Relaxed structures from a DFT study of Ti(CH3NCH2)(N(CH3)2)2Cp adsorbed on Si-terminated TiSi(210) (axes b < c < a)

They can include metastable forms and reference structures, such as a clean host or a free molecule. Learned potentials proposed many of the starting structures, and made any amorphous part.

A slab (C11H22N3Si64Ti65), relaxed in rev-vdW-DF2 with the first 72 atoms held:
165
Lattice="13.9654 0 0 -0.3216 13.9617 0 0 0 27.5" pbc="T T F"
Si 6.966 1.031 6
Si 13.211 1.752 6
Si 3.394 4.522 6
Si 9.639 5.242 6
Si -0.178 8.012 6
Si 6.067 8.733 6
Si 10.216 11.503 6
Si 2.496 12.223 6
Ti 4.547 0.161 6.142
Ti 8.825 2.804 6.142
Ti 0.975 3.652 6.142
Ti 5.253 6.295 6.142
Ti 11.369 7.142 6.142
Ti 1.682 9.785 6.142
Ti 7.797 10.633 6.142
Ti 12.075 13.275 6.142
Ti 1.365 0.478 6.636
Ti 5.644 3.121 6.636
Ti 11.759 3.969 6.636
Ti 2.072 6.612 6.636
Ti 8.187 7.459 6.636
Ti 12.466 10.102 6.636
Ti 4.616 10.95 6.636
Ti 8.894 13.593 6.636
Si 10.945 1.531 6.778
Si 3.225 2.251 6.778
Si 7.373 5.021 6.778
Si 13.618 5.742 6.778
Si 3.802 8.511 6.778
Si 10.047 9.232 6.778
Si 0.23 12.002 6.778
Si 6.475 12.723 6.778
Si 1.505 2.589 8.426
Si 7.75 3.309 8.426
Si 11.899 6.079 8.426
Si 4.179 6.8 8.426
Si 8.327 9.57 8.426
Si 0.607 10.29 8.426
Si 4.755 13.06 8.426
Si 11.001 13.781 8.426
Ti 6.936 0.871 8.568
Ti 13.052 1.719 8.568
Ti 3.365 4.362 8.568
Ti 9.48 5.209 8.568
Ti 13.758 7.852 8.568
Ti 5.908 8.7 8.568
Ti 10.186 11.343 8.568
Ti 2.336 12.19 8.568
Ti 3.755 1.188 9.062
Ti 9.87 2.036 9.062
Ti 0.183 4.679 9.062
Ti 6.298 5.526 9.062
Ti 10.577 8.169 9.062
Ti 2.727 9.017 9.062
Ti 7.005 11.66 9.062
Ti 13.12 12.507 9.062
Si 1.336 0.318 9.204
Si 5.484 3.088 9.204
Si 11.73 3.809 9.204
Si 1.913 6.579 9.204
Si 8.158 7.299 9.204
Si 12.306 10.069 9.204
Si 4.586 10.79 9.204
Si 8.735 13.559 9.204
Si 13.582 0.656 10.852
Si 5.862 1.377 10.852
Si 10.01 4.146 10.852
Si 2.29 4.867 10.852
Si 6.438 7.637 10.852
Si 12.683 8.357 10.852
Si 2.866 11.127 10.852
Si 9.112 11.848 10.852
Ti 1.48 2.417 11.037
Ti 7.582 3.278 11.042
Ti 11.869 5.913 11.042
Ti 4.001 6.781 11.045
Ti 8.304 9.396 11.027
Ti 0.441 10.25 11.009
Ti 4.729 12.889 11.037
Ti 10.83 13.756 11.029
Ti 11.244 10.583 11.449
Ti 7.98 0.112 11.487
Ti 12.251 2.725 11.508
Ti 4.404 3.594 11.507
Ti 8.682 6.225 11.515
Ti 0.829 7.088 11.512
Ti 5.106 9.73 11.507
Ti 1.562 13.218 11.486
Si 3.631 1.122 11.619
Si 0.05 4.606 11.624
Si 6.221 5.402 11.628
Si 10.447 8.09 11.628
Si 2.645 8.903 11.637
Si 6.889 11.596 11.629
Si 9.797 1.904 11.651
Si 13.1 12.366 11.658
Ti 5.733 1.381 13.348
Ti 12.56 8.305 13.334
Si 11.38 12.633 13.321
Ti 13.509 0.534 13.38
Ti 9.955 4.041 13.353
Ti 2.156 4.871 13.357
Ti 6.406 7.5 13.353
Si 7.148 9.964 13.447
Ti 2.852 11.023 13.357
Si 8.196 2.195 13.528
Si 0.387 3.011 13.509
Si 4.601 5.689 13.536
Si 10.754 6.491 13.544
Si 1.009 9.227 13.523
Si 3.628 13.49 13.521
Ti 8.973 11.774 13.572
Ti 2.528 1.732 13.755
Ti 6.847 4.314 13.77
Ti 12.94 5.255 13.766
Ti 3.274 7.814 13.773
Ti 9.297 8.683 13.767
Ti 5.757 12.185 13.759
Ti 10.493 0.785 13.924
Si 11.193 10.344 13.984
Ti 13.567 11.353 14.037
Si 12.04 2.844 14.108
Si 1.357 13.222 14.123
Si 7.585 13.899 14.12
Si 4.379 3.413 14.19
Si 8.477 6.207 14.205
Si 0.818 6.931 14.186
Si 4.912 9.704 14.196
H 13.22 0.555 15.437
C 12.293 1.206 15.495
H 9.935 9.328 15.833
N 11.104 0.478 15.897
H 8.109 9.467 15.918
N 9.161 11.335 15.936
Ti 11.07 12.303 15.968
N 13.039 11.457 16.157
H 12.566 1.964 16.252
H 12.302 9.439 16.265
C 9.077 9.9 16.256
H 10.128 2.29 16.432
H 7.102 11.547 16.43
H 0.078 9.613 16.584
H 8.052 13.032 16.612
C 13.056 10.086 16.738
C 8.087 11.945 16.75
H 0.004 13.308 16.72
C 10.286 1.276 16.839
H 1.06 11.881 16.808
H 9.297 0.818 16.964
C 0.03 12.241 16.981
H 9.133 9.705 17.342
H 10.768 1.365 17.824
H 12.853 10.134 17.82
H 8.205 11.712 17.824
H -0.209 12.14 18.047
H 9.848 13.024 17.999
C 10.821 12.589 18.247
H 12.355 0.507 18.679
H 10.189 10.476 18.802
C 11.794 13.436 18.927
C 10.848 11.325 18.97
C 11.819 11.392 19.949
C 12.398 12.705 19.928
H 12.09 10.591 20.636
H 13.193 13.056 20.585

A slab (C11H22N3Si64Ti65), relaxed in rev-vdW-DF2 with the first 72 atoms held:
165
Lattice="13.9654 0 0 -0.3216 13.9617 0 0 0 27.5" pbc="T T F"
Si 6.966 1.031 6
Si 13.211 1.752 6
Si 3.394 4.522 6
Si 9.639 5.242 6
Si -0.178 8.012 6
Si 6.067 8.733 6
Si 10.216 11.503 6
Si 2.496 12.223 6
Ti 4.547 0.161 6.142
Ti 8.825 2.804 6.142
Ti 0.975 3.652 6.142
Ti 5.253 6.295 6.142
Ti 11.369 7.142 6.142
Ti 1.682 9.785 6.142
Ti 7.797 10.633 6.142
Ti 12.075 13.275 6.142
Ti 1.365 0.478 6.636
Ti 5.644 3.121 6.636
Ti 11.759 3.969 6.636
Ti 2.072 6.612 6.636
Ti 8.187 7.459 6.636
Ti 12.466 10.102 6.636
Ti 4.616 10.95 6.636
Ti 8.894 13.593 6.636
Si 10.945 1.531 6.778
Si 3.225 2.251 6.778
Si 7.373 5.021 6.778
Si 13.618 5.742 6.778
Si 3.802 8.511 6.778
Si 10.047 9.232 6.778
Si 0.23 12.002 6.778
Si 6.475 12.723 6.778
Si 1.505 2.589 8.426
Si 7.75 3.309 8.426
Si 11.899 6.079 8.426
Si 4.179 6.8 8.426
Si 8.327 9.57 8.426
Si 0.607 10.29 8.426
Si 4.755 13.06 8.426
Si 11.001 13.781 8.426
Ti 6.936 0.871 8.568
Ti 13.052 1.719 8.568
Ti 3.365 4.362 8.568
Ti 9.48 5.209 8.568
Ti 13.758 7.852 8.568
Ti 5.908 8.7 8.568
Ti 10.186 11.343 8.568
Ti 2.336 12.19 8.568
Ti 3.755 1.188 9.062
Ti 9.87 2.036 9.062
Ti 0.183 4.679 9.062
Ti 6.298 5.526 9.062
Ti 10.577 8.169 9.062
Ti 2.727 9.017 9.062
Ti 7.005 11.66 9.062
Ti 13.12 12.507 9.062
Si 1.336 0.318 9.204
Si 5.484 3.088 9.204
Si 11.73 3.809 9.204
Si 1.913 6.579 9.204
Si 8.158 7.299 9.204
Si 12.306 10.069 9.204
Si 4.586 10.79 9.204
Si 8.735 13.559 9.204
Si 13.582 0.656 10.852
Si 5.862 1.377 10.852
Si 10.01 4.146 10.852
Si 2.29 4.867 10.852
Si 6.438 7.637 10.852
Si 12.683 8.357 10.852
Si 2.866 11.127 10.852
Si 9.112 11.848 10.852
Ti 1.48 2.419 11.029
Ti 11.874 5.911 11.034
Ti 4.008 6.769 11.041
Ti 8.295 9.405 11.042
Ti 0.435 10.26 11.041
Ti 10.832 13.744 11.013
Ti 7.597 3.259 11.062
Ti 4.733 12.886 11.057
Ti 7.994 0.104 11.536
Ti 12.276 2.747 11.476
Ti 4.401 3.59 11.501
Ti 8.684 6.231 11.512
Ti 0.834 7.082 11.507
Ti 5.112 9.725 11.509
Ti 11.22 10.572 11.5
Ti 1.518 13.211 11.478
Si 3.63 1.107 11.602
Si 0.065 4.611 11.613
Si 6.229 5.392 11.621
Si 10.45 8.094 11.621
Si 2.652 8.89 11.624
Si 13.046 12.379 11.616
Si 9.848 1.89 11.727
Si 6.866 11.597 11.682
Ti 13.586 0.537 13.34
Ti 2.171 4.858 13.35
Ti 2.836 10.976 13.345
Ti 9.003 11.777 13.339
Ti 5.725 1.278 13.408
Ti 9.99 4.05 13.36
Ti 6.421 7.506 13.355
Ti 12.562 8.336 13.35
Si 11.436 12.653 13.449
Si 3.577 13.416 13.405
Si 8.208 2.22 13.541
Si 0.394 3.015 13.52
Si 4.617 5.675 13.531
Si 10.768 6.501 13.532
Si 1.038 9.167 13.533
Si 7.185 9.971 13.507
Ti 2.512 1.707 13.721
Ti 12.934 5.236 13.741
Ti 6.858 4.322 13.767
Ti 3.289 7.802 13.763
Ti 9.349 8.709 13.757
Ti 13.682 11.288 13.75
Ti 5.746 12.262 13.985
Si 12.092 2.812 14.076
Ti 10.528 0.801 14.239
Si 4.382 3.384 14.161
Si 8.498 6.22 14.198
Si 0.828 6.897 14.192
Si 4.926 9.698 14.189
Si 11.221 10.38 14.162
Si 1.352 13.192 14.181
Si 7.737 13.886 14.153
C 4.717 13.732 15.443
H 5.35 0.839 15.533
H 7.953 11.195 15.809
H 3.678 13.677 15.803
N 11.1 0.557 16.124
N 5.565 12.791 16.113
H 10.637 12.402 16.186
H 6.501 2.484 16.259
H 3.91 11.533 16.578
H 11.329 2.605 16.666
H 12.201 13.061 16.72
C 11.104 13.232 16.729
Ti 7.352 13.607 16.723
H 9.109 2.367 16.841
H 9.318 10.637 16.81
C 8.265 10.977 16.847
C 11.624 1.603 16.998
H 12.733 1.571 17.026
C 4.834 11.911 17.045
C 6.944 1.91 17.073
H 7.64 10.129 17.195
H 5.459 11.049 17.311
C 8.323 1.851 17.383
N 8.109 12.143 17.701
H 10.768 13.197 17.783
H 5.172 0.915 18.007
C 6.245 1.087 17.991
H 11.27 1.461 18.038
H 4.568 12.459 17.968
C 8.48 0.994 18.501
C 7.192 0.523 18.878
H 9.422 0.726 18.97
H 9.576 11.427 19.036
C 8.54 11.818 19.046
H 7.902 11.022 19.477
H 8.509 12.683 19.715
H 6.643 13.799 19.689

A slab (C11H22N3Si64Ti65), relaxed in rev-vdW-DF2 with the first 72 atoms held:
165
Lattice="13.9654 0 0 -0.3216 13.9617 0 0 0 27.5" pbc="T T F"
Si 6.966 1.031 6
Si 13.211 1.752 6
Si 3.394 4.522 6
Si 9.639 5.242 6
Si -0.178 8.012 6
Si 6.067 8.733 6
Si 10.216 11.503 6
Si 2.496 12.223 6
Ti 4.547 0.161 6.142
Ti 8.825 2.804 6.142
Ti 0.975 3.652 6.142
Ti 5.253 6.295 6.142
Ti 11.369 7.142 6.142
Ti 1.682 9.785 6.142
Ti 7.797 10.633 6.142
Ti 12.075 13.275 6.142
Ti 1.365 0.478 6.636
Ti 5.644 3.121 6.636
Ti 11.759 3.969 6.636
Ti 2.072 6.612 6.636
Ti 8.187 7.459 6.636
Ti 12.466 10.102 6.636
Ti 4.616 10.95 6.636
Ti 8.894 13.593 6.636
Si 10.945 1.531 6.778
Si 3.225 2.251 6.778
Si 7.373 5.021 6.778
Si 13.618 5.742 6.778
Si 3.802 8.511 6.778
Si 10.047 9.232 6.778
Si 0.23 12.002 6.778
Si 6.475 12.723 6.778
Si 1.505 2.589 8.426
Si 7.75 3.309 8.426
Si 11.899 6.079 8.426
Si 4.179 6.8 8.426
Si 8.327 9.57 8.426
Si 0.607 10.29 8.426
Si 4.755 13.06 8.426
Si 11.001 13.781 8.426
Ti 6.936 0.871 8.568
Ti 13.052 1.719 8.568
Ti 3.365 4.362 8.568
Ti 9.48 5.209 8.568
Ti 13.758 7.852 8.568
Ti 5.908 8.7 8.568
Ti 10.186 11.343 8.568
Ti 2.336 12.19 8.568
Ti 3.755 1.188 9.062
Ti 9.87 2.036 9.062
Ti 0.183 4.679 9.062
Ti 6.298 5.526 9.062
Ti 10.577 8.169 9.062
Ti 2.727 9.017 9.062
Ti 7.005 11.66 9.062
Ti 13.12 12.507 9.062
Si 1.336 0.318 9.204
Si 5.484 3.088 9.204
Si 11.73 3.809 9.204
Si 1.913 6.579 9.204
Si 8.158 7.299 9.204
Si 12.306 10.069 9.204
Si 4.586 10.79 9.204
Si 8.735 13.559 9.204
Si 13.582 0.656 10.852
Si 5.862 1.377 10.852
Si 10.01 4.146 10.852
Si 2.29 4.867 10.852
Si 6.438 7.637 10.852
Si 12.683 8.357 10.852
Si 2.866 11.127 10.852
Si 9.112 11.848 10.852
Ti 1.473 2.42 11.045
Ti 7.574 3.287 11.027
Ti 11.86 5.911 11.017
Ti 4.013 6.772 11.033
Ti 8.312 9.393 11.046
Ti 0.438 10.26 11.034
Ti 10.829 13.758 11.025
Ti 4.721 12.899 11.052
Ti 7.965 0.095 11.506
Ti 12.251 2.725 11.495
Ti 4.412 3.604 11.476
Ti 8.698 6.23 11.51
Ti 0.836 7.086 11.497
Ti 5.116 9.722 11.509
Ti 11.235 10.567 11.507
Ti 1.556 13.218 11.497
Si 9.771 1.912 11.6
Si 6.236 5.407 11.619
Si 10.466 8.088 11.639
Si 2.662 8.889 11.616
Si 6.88 11.582 11.628
Si 13.061 12.385 11.619
Si 3.617 1.143 11.688
Si 0.026 4.635 11.688
Ti 5.762 1.34 13.35
Ti 9.909 4.053 13.321
Ti 2.173 4.833 13.346
Ti 2.882 10.998 13.346
Si 0.383 2.953 13.388
Ti 6.442 7.513 13.355
Ti 12.58 8.349 13.359
Ti 8.985 11.832 13.354
Ti 13.589 0.506 13.529
Si 8.177 2.186 13.524
Si 4.627 5.687 13.515
Si 10.826 6.467 13.528
Si 1.066 9.181 13.515
Si 7.212 9.977 13.536
Si 11.434 12.632 13.455
Si 3.64 13.484 13.538
Ti 10.393 0.784 13.707
Ti 6.885 4.328 13.755
Ti 3.307 7.81 13.754
Ti 9.366 8.699 13.774
Ti 13.679 11.274 13.751
Ti 5.787 12.187 13.777
Ti 2.502 1.774 14.031
Si 11.931 2.759 14.064
Si 4.472 3.396 14.076
Ti 13.013 5.123 14.085
Si 0.856 6.915 14.144
Si 1.397 13.117 14.144
Si 8.526 6.224 14.189
Si 4.945 9.698 14.192
Si 11.218 10.382 14.19
Si 7.639 13.87 14.19
H 11.01 0.626 15.596
C 11.833 1.429 15.553
N 13.135 0.798 15.684
Ti 0.108 2.651 16.007
H 2.572 4.384 16.022
N 2.179 2.284 16.129
H 11.09 4.1 16.24
N 13.183 4.617 16.202
H 12.132 12.831 16.208
H 11.55 2.034 16.444
H 11.451 5.796 16.626
C 12.805 13.613 16.605
H 2.148 0.229 16.713
H 3.894 3.421 16.693
C 2.793 3.519 16.666
H 1.086 5.553 16.68
H -0.151 13.181 16.668
H 3.754 0.995 16.752
C 11.807 4.757 16.754
C 2.679 1.159 16.955
C 0.054 5.516 17.044
H 13.623 6.546 16.997
H 12.463 13.88 17.615
H 2.436 3.736 17.684
H 11.803 4.514 17.829
H 2.567 1.369 18.032
H 0.411 1.179 18.092
H 0.044 5.179 18.093
C 13.914 2.14 18.336
H 11.705 1.568 18.373
C 12.517 2.179 18.759
C 0.641 3.015 19.27
H 1.718 3.141 19.349
C 12.385 3.091 19.789
C 13.683 3.605 20.11
H 11.454 3.358 20.288
H -0.062 4.323 20.898

A slab (C11H22N3Si64Ti65), relaxed in rev-vdW-DF2 with the first 72 atoms held:
165
Lattice="13.9654 0 0 -0.3216 13.9617 0 0 0 27.5" pbc="T T F"
Si 6.966 1.031 6
Si 13.211 1.752 6
Si 3.394 4.522 6
Si 9.639 5.242 6
Si -0.178 8.012 6
Si 6.067 8.733 6
Si 10.216 11.503 6
Si 2.496 12.223 6
Ti 4.547 0.161 6.142
Ti 8.825 2.804 6.142
Ti 0.975 3.652 6.142
Ti 5.253 6.295 6.142
Ti 11.369 7.142 6.142
Ti 1.682 9.785 6.142
Ti 7.797 10.633 6.142
Ti 12.075 13.275 6.142
Ti 1.365 0.478 6.636
Ti 5.644 3.121 6.636
Ti 11.759 3.969 6.636
Ti 2.072 6.612 6.636
Ti 8.187 7.459 6.636
Ti 12.466 10.102 6.636
Ti 4.616 10.95 6.636
Ti 8.894 13.593 6.636
Si 10.945 1.531 6.778
Si 3.225 2.251 6.778
Si 7.373 5.021 6.778
Si 13.618 5.742 6.778
Si 3.802 8.511 6.778
Si 10.047 9.232 6.778
Si 0.23 12.002 6.778
Si 6.475 12.723 6.778
Si 1.505 2.589 8.426
Si 7.75 3.309 8.426
Si 11.899 6.079 8.426
Si 4.179 6.8 8.426
Si 8.327 9.57 8.426
Si 0.607 10.29 8.426
Si 4.755 13.06 8.426
Si 11.001 13.781 8.426
Ti 6.936 0.871 8.568
Ti 13.052 1.719 8.568
Ti 3.365 4.362 8.568
Ti 9.48 5.209 8.568
Ti 13.758 7.852 8.568
Ti 5.908 8.7 8.568
Ti 10.186 11.343 8.568
Ti 2.336 12.19 8.568
Ti 3.755 1.188 9.062
Ti 9.87 2.036 9.062
Ti 0.183 4.679 9.062
Ti 6.298 5.526 9.062
Ti 10.577 8.169 9.062
Ti 2.727 9.017 9.062
Ti 7.005 11.66 9.062
Ti 13.12 12.507 9.062
Si 1.336 0.318 9.204
Si 5.484 3.088 9.204
Si 11.73 3.809 9.204
Si 1.913 6.579 9.204
Si 8.158 7.299 9.204
Si 12.306 10.069 9.204
Si 4.586 10.79 9.204
Si 8.735 13.559 9.204
Si 13.582 0.656 10.852
Si 5.862 1.377 10.852
Si 10.01 4.146 10.852
Si 2.29 4.867 10.852
Si 6.438 7.637 10.852
Si 12.683 8.357 10.852
Si 2.866 11.127 10.852
Si 9.112 11.848 10.852
Ti 1.475 2.417 11.02
Ti 7.581 3.277 11.038
Ti 11.879 5.901 11.045
Ti 4.006 6.773 11.035
Ti 8.303 9.393 11.039
Ti 0.435 10.263 11.041
Ti 4.727 12.895 11.034
Ti 10.831 13.75 11.04
Ti 7.974 0.097 11.509
Ti 12.258 2.738 11.5
Ti 4.403 3.595 11.504
Ti 8.683 6.229 11.509
Ti 0.83 7.074 11.506
Ti 5.112 9.717 11.508
Ti 11.225 10.566 11.512
Ti 1.547 13.24 11.536
Si 9.797 1.908 11.626
Si 0.066 4.595 11.627
Si 6.227 5.399 11.615
Si 10.455 8.087 11.629
Si 2.65 8.891 11.621
Si 6.879 11.579 11.622
Si 13.046 12.381 11.629
Si 3.614 1.15 11.682
Ti 13.549 0.513 13.344
Ti 5.746 1.342 13.351
Ti 9.998 4.012 13.354
Ti 2.166 4.854 13.356
Ti 6.425 7.502 13.352
Ti 12.553 8.332 13.358
Ti 2.859 10.98 13.351
Ti 8.978 11.822 13.354
Si 3.66 13.432 13.415
Si 8.189 2.184 13.535
Si 0.411 2.968 13.481
Si 4.615 5.676 13.504
Si 10.772 6.48 13.535
Si 1.041 9.165 13.528
Si 7.197 9.969 13.526
Si 11.423 12.652 13.531
Ti 6.859 4.306 13.742
Ti 10.432 0.819 13.768
Ti 12.924 5.196 13.76
Ti 3.284 7.798 13.755
Ti 9.344 8.688 13.768
Ti 13.644 11.261 13.763
Ti 5.787 12.178 13.766
Ti 2.53 1.65 14.088
Si 12.081 2.715 14.159
Si 4.408 3.395 14.157
Si 8.495 6.2 14.189
Si 0.806 6.891 14.175
Si 4.926 9.69 14.192
Si 11.197 10.369 14.189
Si 1.349 13.113 14.24
Si 7.643 13.866 14.184
H 0.094 1.185 15.891
H 2.678 5.301 15.948
C 2.329 0.03 16.019
H 5.399 0.525 16.081
H 3.029 13.631 16.164
N 2.184 1.463 16.263
H 4.984 5.805 16.486
C 0.763 1.703 16.609
H 0.503 2.767 16.561
H 6.476 2.886 16.723
H 1.323 13.413 16.666
H 1.765 4.138 16.951
C 2.578 4.88 16.973
C 5.361 0.994 17.065
C 5.943 2.232 17.41
N 3.834 4.299 17.418
C 4.871 5.309 17.47
H 0.527 1.315 17.612
H 2.254 5.707 17.636
Ti 3.54 2.44 17.68
H 5.841 4.883 17.748
C 4.733 0.465 18.227
H 4.61 6.096 18.205
H 3.872 13.484 18.289
C 5.668 2.479 18.781
H 1.981 0.43 19.119
N 2.293 2.527 19.158
C 4.935 1.379 19.289
H 5.951 3.362 19.348
H 2.476 4.578 19.617
C 1.804 1.303 19.767
H 0.715 1.363 19.956
C 2.076 3.654 20.046
H 0.996 3.796 20.245
H 4.574 1.271 20.308
H 2.292 1.106 20.744
H 2.567 3.49 21.028
